Relaxed structures: amorphous Fe59B28W13

A learned potential made each cell by melting and quenching, and DFT then relaxed it at 0 K.

A cell of the glass, with its volume free (28 B, 59 Fe and 13 W atoms), relaxed in r2SCAN:
100
Lattice="10.19 0 0 0 10.19 0 0 0 10.19" pbc="T T T"
B 0.994 5.158 0.044
Fe 7.323 1.712 0.147
Fe 4.957 2.771 0.089
B 9.528 1.821 0.541
Fe 6.688 6.737 0.576
B 2.954 7.778 0.58
Fe 7.127 9.343 0.553
W 0.787 7.455 0.68
Fe 9.278 5.843 1.118
Fe 1.825 9.747 1.098
Fe 7.24 4.375 1.232
B 8.541 0.555 1.298
Fe 2.757 5.61 1.285
B 4.464 7.106 1.259
Fe 5.274 0.583 1.407
B 3.907 3.892 1.43
Fe 2.86 1.9 1.632
Fe 0.819 3.482 1.641
Fe 8.427 2.572 2.194
Fe 3.778 9.161 2.151
Fe 5.326 5.444 2.309
Fe 5.998 8.181 2.314
Fe 8.883 8.877 2.34
W 0.219 0.903 2.456
Fe 5.64 2.925 2.472
B 9.116 4.465 2.501
B 9.952 7.197 2.656
Fe 7.224 0.516 2.827
Fe 0.857 5.561 3.038
B 2.338 0.215 3.133
W 7.887 6.437 3.14
Fe 3.5 6.795 3.235
Fe 1.602 8.271 3.161
B 5.44 9.852 3.4
Fe 4.147 1.311 3.543
W 3.124 4.19 3.489
Fe 10.016 3.387 4.008
Fe 7.603 4.142 4.016
B 5.85 7.052 3.989
Fe 1.829 2.098 4.06
B 9.051 10.129 4.189
Fe 4.38 8.436 4.593
Fe 7.828 1.867 4.666
Fe 5.331 5.269 4.671
B 1.653 6.473 4.668
W 7.187 8.831 4.703
Fe 0.953 9.957 4.684
B 9.912 1.441 4.754
W 9.785 7.839 4.799
Fe 5.54 3.01 4.967
Fe 5.733 0.796 5.184
B 2.21 8.069 5.295
Fe 1.25 4.489 5.615
Fe 7.245 6.454 5.571
W 3.196 0.399 5.745
Fe 3.316 3.205 5.735
W 3.394 6.014 6.053
B 5.165 9.328 6.102
Fe 9.163 3.034 6.29
Fe 9.26 5.503 6.325
W 9.06 0.156 6.462
Fe 7.086 4.201 6.491
W 1.125 1.812 6.564
B 6.78 9.864 6.625
B 4.825 2.035 6.699
B 5.604 5.81 6.654
Fe 1.057 6.802 6.809
Fe 1.101 9.124 6.871
Fe 3.478 8.353 7.129
Fe 6.959 1.863 7.174
Fe 5.954 7.915 7.155
Fe 8.533 7.919 7.291
B 2.616 4.341 7.408
Fe 4.913 0.188 7.747
Fe 4.742 4.227 7.745
B 2.422 0.382 7.896
Fe 3.239 2.303 7.994
B 4.639 6.532 7.984
Fe 0.702 3.989 8.099
B 8.674 4.33 8.088
B 0.545 0.419 8.157
Fe 6.924 5.998 8.259
B 5.364 2.09 8.444
Fe 9.12 1.958 8.491
Fe 7.385 9.9 8.526
Fe 9.908 6.051 8.732
W 2.548 6.34 8.874
Fe 6.912 3.641 9.022
B 6.881 7.97 8.989
Fe 2.023 8.966 9.081
B 5.708 0.507 9.592
W 4.802 8.398 9.621
Fe 1.223 1.742 9.686
B 8.115 5.385 9.725
Fe 3.588 0.705 9.764
Fe 2.72 3.824 9.77
Fe 8.647 7.656 9.771
W 9.75 9.842 9.924
Fe 4.825 5.327 9.993
Fe 9.366 3.766 10.082

A cell of the glass, with its volume free (28 B, 59 Fe and 13 W atoms), relaxed in r2SCAN:
100
Lattice="10.1735 0 0 0 10.1735 0 0 0 10.1735" pbc="T T T"
B 0.003 1.837 0.508
Fe 10.037 7.035 0.499
Fe 1.888 8.617 0.523
Fe 6.786 9.875 0.451
W 9.407 9.915 0.469
Fe 5.776 3.757 0.576
Fe 4.269 9.714 0.787
Fe 2.111 5.276 0.919
Fe 3.859 7.095 0.998
Fe 1.901 0.867 1.19
Fe 8.145 2.246 1.226
Fe 8.33 5.18 1.166
B 4.22 4.986 1.354
Fe 3.171 3.162 1.542
Fe 6.034 6.067 1.466
B 5.63 8.302 1.534
Fe 7.845 7.888 1.584
Fe 5.845 1.642 1.683
B 0.238 5.401 1.879
Fe 0.377 3.342 2.03
Fe 1.596 7.107 2.38
Fe 10.125 1.121 2.644
B 9.415 6.734 2.577
Fe 10.13 8.773 2.586
B 5.551 9.807 2.604
Fe 7.074 3.926 2.829
Fe 3.954 1.038 2.851
B 7.613 6.157 2.892
Fe 3.638 8.642 2.931
W 7.826 10.115 2.946
Fe 4.735 3.722 3.118
Fe 3.987 6.066 3.136
B 1.777 10.163 3.061
B 8.705 2.658 3.226
Fe 5.995 7.783 3.418
W 1.847 4.735 3.605
Fe 2.152 2.147 3.74
Fe 9.218 4.949 3.677
Fe 6.416 1.805 3.937
B 1.63 8.63 3.95
B 2.472 7.061 4.298
W 8.25 7.78 4.32
B 8.753 1.377 4.478
Fe 6.446 5.63 4.497
Fe 0.119 2.794 4.601
Fe 0.356 6.882 4.653
Fe 0.213 10.03 4.758
Fe 2.958 10.142 4.761
B 5.892 3.626 4.975
W 5.512 9.829 5.008
Fe 7.95 3.431 5.12
Fe 4.26 2.235 5.259
Fe 4.119 4.708 5.301
W 4.417 7.338 5.348
B 0.407 4.772 5.37
B 2.108 3.646 5.559
Fe 7.883 10.033 5.634
Fe 2.153 5.809 6.027
W 8.585 5.706 6.184
W 1.829 8.384 6.241
W 1.792 1.525 6.332
B 9.648 3.578 6.349
Fe 6.571 1.957 6.444
B 3.787 9.387 6.439
Fe 9.234 1.484 6.591
Fe 9.291 8.298 6.617
Fe 6.911 7.645 6.787
Fe 5.836 5.399 6.898
B 0.465 6.727 6.995
B 0.453 9.984 7.066
B 3.877 6.047 7.188
Fe 4.533 0.96 7.38
Fe 0.66 4.703 7.549
W 3.131 3.836 7.587
Fe 8.067 3.656 7.705
Fe 4.662 8.078 7.695
Fe 6.858 9.917 7.834
B 10.051 2.814 7.902
Fe 5.552 3.403 8.13
B 9.125 9.994 8.082
B 2.724 1.784 8.272
W 2.657 9.758 8.449
Fe 9.236 6.275 8.526
W 2.236 6.756 8.601
Fe 0.387 8.513 8.648
Fe 0.621 1.03 8.782
Fe 8.541 1.659 9.02
Fe 6.967 5.393 9.028
Fe 8.128 8.346 9.045
B 5.018 9.814 9.032
B 1.857 4.705 9.201
Fe 6.265 1.622 9.36
Fe 4.388 5.381 9.395
B 3.795 8.241 9.551
Fe 5.925 7.718 9.7
Fe 1.856 2.803 9.835
B 7.557 3.478 9.752
W 9.828 3.96 9.804
Fe 3.996 1.706 9.907
B 7.864 6.731 10.152

A cell of the glass, with its volume free (28 B, 59 Fe and 13 W atoms), relaxed in r2SCAN:
100
Lattice="10.1676 0 0 0 10.1676 0 0 0 10.1676" pbc="T T T"
Fe 8.548 1.127 0.232
B 5.138 1.344 0.202
Fe 7.015 4.875 0.249
Fe 3.154 2.065 0.259
Fe 8.755 6.497 0.367
Fe 1.86 4.183 0.528
W 1.259 0.45 0.663
W 9.217 3.862 0.881
Fe 2.624 8.445 0.879
B 4.881 8.716 0.853
Fe 8.124 8.857 0.909
Fe 3.418 6.357 1.01
Fe 6.759 2.559 1.228
Fe 4.393 4.248 1.309
Fe 0.189 8.225 1.269
W 6.186 6.979 1.485
Fe 6.273 0.023 1.691
Fe 3.853 0.158 1.745
B 8.673 2.067 2.128
B 8.041 5.499 2.064
Fe 0.714 2.463 2.215
B 2.831 3.109 2.154
B 8.397 7.227 2.284
W 0.119 5.686 2.388
Fe 9.242 0.106 2.48
B 2.514 1.433 2.591
Fe 4.785 2.144 2.688
Fe 6.279 4.691 2.68
B 4.432 5.989 2.779
Fe 4.318 8.268 2.867
Fe 1.962 7.282 3.015
Fe 1.572 9.636 3.03
Fe 2.458 4.958 3.097
Fe 8.382 3.736 3.382
Fe 7.086 8.801 3.506
Fe 7.219 1.305 3.575
Fe 9.638 8.113 3.629
B 5.423 0.133 3.675
B 9.315 1.802 3.765
B 6.373 3.15 3.941
Fe 2.758 2.749 4.219
Fe 8.299 6.135 4.171
Fe 5.791 6.634 4.191
Fe 3.41 0.364 4.272
Fe 0.409 3.652 4.283
Fe 4.537 4.441 4.255
B 2.946 8.56 4.484
Fe 0.904 1.257 4.744
Fe 0.551 5.989 4.965
Fe 4.937 8.689 5.06
Fe 5.197 2.087 5.191
B 2.233 4.419 5.243
Fe 1.103 8.76 5.265
W 8.971 9.996 5.275
B 8.967 4.514 5.421
Fe 8.257 2.42 5.504
Fe 6.776 4.605 5.521
W 3.085 6.552 5.458
Fe 6.593 0.311 5.785
B 9.638 7.687 5.751
W 7.377 7.856 5.911
B 4.507 0.322 6.139
Fe 2.822 1.656 6.347
Fe 5.252 6.413 6.609
W 4.242 3.913 6.667
W 0.307 3.546 6.809
Fe 8.842 6.106 6.813
B 2.138 4.827 6.935
W 2.767 9.344 6.942
B 8.256 4.057 7.065
Fe 0.594 0.938 7.162
Fe 6.462 2.735 7.226
W 1.228 6.905 7.427
W 5.369 8.882 7.475
Fe 9.527 8.863 7.543
B 7.556 9.431 7.462
B 3.647 7.379 7.563
Fe 8.404 1.19 7.733
Fe 4.609 1.303 8.047
Fe 6.623 5.178 8.035
Fe 2.491 2.982 8.328
B 1.287 4.715 8.545
B 2.316 0.878 8.574
W 3.478 5.451 8.649
Fe 9.418 5.075 8.771
Fe 7.521 7.516 8.768
B 9.703 7.312 8.927
Fe 7.947 3.183 9.005
Fe 1.203 8.937 9.044
B 9.88 0.214 9.064
B 2.76 7.59 9.097
B 8.297 9.593 9.06
B 6.502 1.757 9.281
Fe 0.394 2.367 9.297
Fe 5.162 3.431 9.34
Fe 4.826 7.525 9.424
Fe 3.74 9.813 9.528
Fe 6.332 9.873 9.473
B 5.245 5.613 9.961
Fe 1.135 6.366 10.087

A cell of the glass, with its volume free (28 B, 59 Fe and 13 W atoms), relaxed in r2SCAN:
100
Lattice="10.1808 0 0 0 10.1808 0 0 0 10.1808" pbc="T T T"
B 0.344 10.004 0.01
Fe 1.166 3.771 0.094
Fe 1.914 1.312 0.191
B 8.76 7.259 0.18
Fe 9.47 1.752 0.263
B 7.157 2.385 0.284
W 8.34 4.23 0.346
Fe 3.437 5.268 0.268
Fe 0.584 7.888 0.422
Fe 5.251 1.387 0.512
Fe 3.931 9.571 0.514
B 1.471 5.951 0.695
Fe 3.62 3.074 1.085
B 5.252 5.626 1.095
Fe 7.101 6.51 1.155
Fe 8.891 9.269 1.249
Fe 6.415 9.07 1.482
Fe 5.982 3.722 1.606
Fe 1.772 9.455 1.598
Fe 9.829 6.114 1.723
B 1.665 2.572 1.876
Fe 4.544 7.49 1.89
Fe 7.248 1.406 2.09
B 3.917 5.308 2.214
Fe 1.905 4.678 2.314
Fe 0.26 0.847 2.42
Fe 3.2 1.124 2.435
Fe 10 3.527 2.403
Fe 2.149 7.18 2.394
B 5.074 2.029 2.623
B 3.569 9.181 2.584
Fe 8.023 4.789 2.761
Fe 8.068 7.248 3.202
B 6.167 8.088 3.229
Fe 5.362 0.009 3.422
Fe 3.825 3.604 3.413
W 5.781 5.743 3.396
W 0.097 8.538 3.457
Fe 8.881 1.965 3.738
Fe 7.951 9.722 3.651
Fe 1.738 2.352 3.998
W 6.54 3.029 4.074
Fe 0.179 5.891 4.152
Fe 3.281 5.911 4.169
B 8.879 3.945 4.286
Fe 4.333 8.058 4.266
B 1.926 4.416 4.385
W 2.326 9.818 4.36
B 1.946 7.492 4.494
Fe 4.31 1.797 4.825
B 4.991 4.29 4.946
B 8.906 7.396 5.027
Fe 6.693 8.023 5.215
W 0.011 0.711 5.277
W 7.643 5.46 5.414
Fe 0.35 3.761 5.51
Fe 6.788 0.828 5.911
Fe 8.317 2.774 5.928
Fe 5.03 6.039 5.892
Fe 3.194 3.8 5.958
Fe 1.749 5.856 6.03
Fe 0.638 8.331 5.965
Fe 3.061 7.794 6.205
Fe 8.568 9.158 6.162
Fe 4.4 9.987 6.172
Fe 2.174 1.68 6.421
B 5.057 7.991 6.533
B 2.244 9.641 6.706
W 5.771 3.436 6.847
B 4.221 1.818 6.937
W 9.626 6.484 6.966
B 6.453 6.983 7.025
B 9.036 0.762 7.206
Fe 10.156 2.396 7.451
B 6.229 5.413 7.59
Fe 8.245 4.562 7.712
B 7.618 0.152 7.801
Fe 1.319 4.342 7.862
Fe 6.494 8.758 7.891
W 3.764 5.787 7.966
Fe 0.844 0.174 8.091
Fe 1.575 7.743 8.098
Fe 5.565 0.928 8.286
Fe 4.023 8.663 8.303
Fe 3.166 0.624 8.418
W 7.776 2.3 8.368
B 1.627 2.219 8.516
W 3.613 3.127 8.679
W 9.155 8.747 8.666
Fe 7.544 6.546 8.762
B 9.684 3.703 8.941
B 1.875 5.827 9.174
Fe 10.013 5.906 9.338
Fe 5.87 4.448 9.492
Fe 5.341 7.132 9.715
B 5.653 9.328 9.667
B 2.005 9.377 9.651
Fe 7.386 0.28 9.897
B 7.292 8.289 9.934
Fe 2.864 7.505 10.109
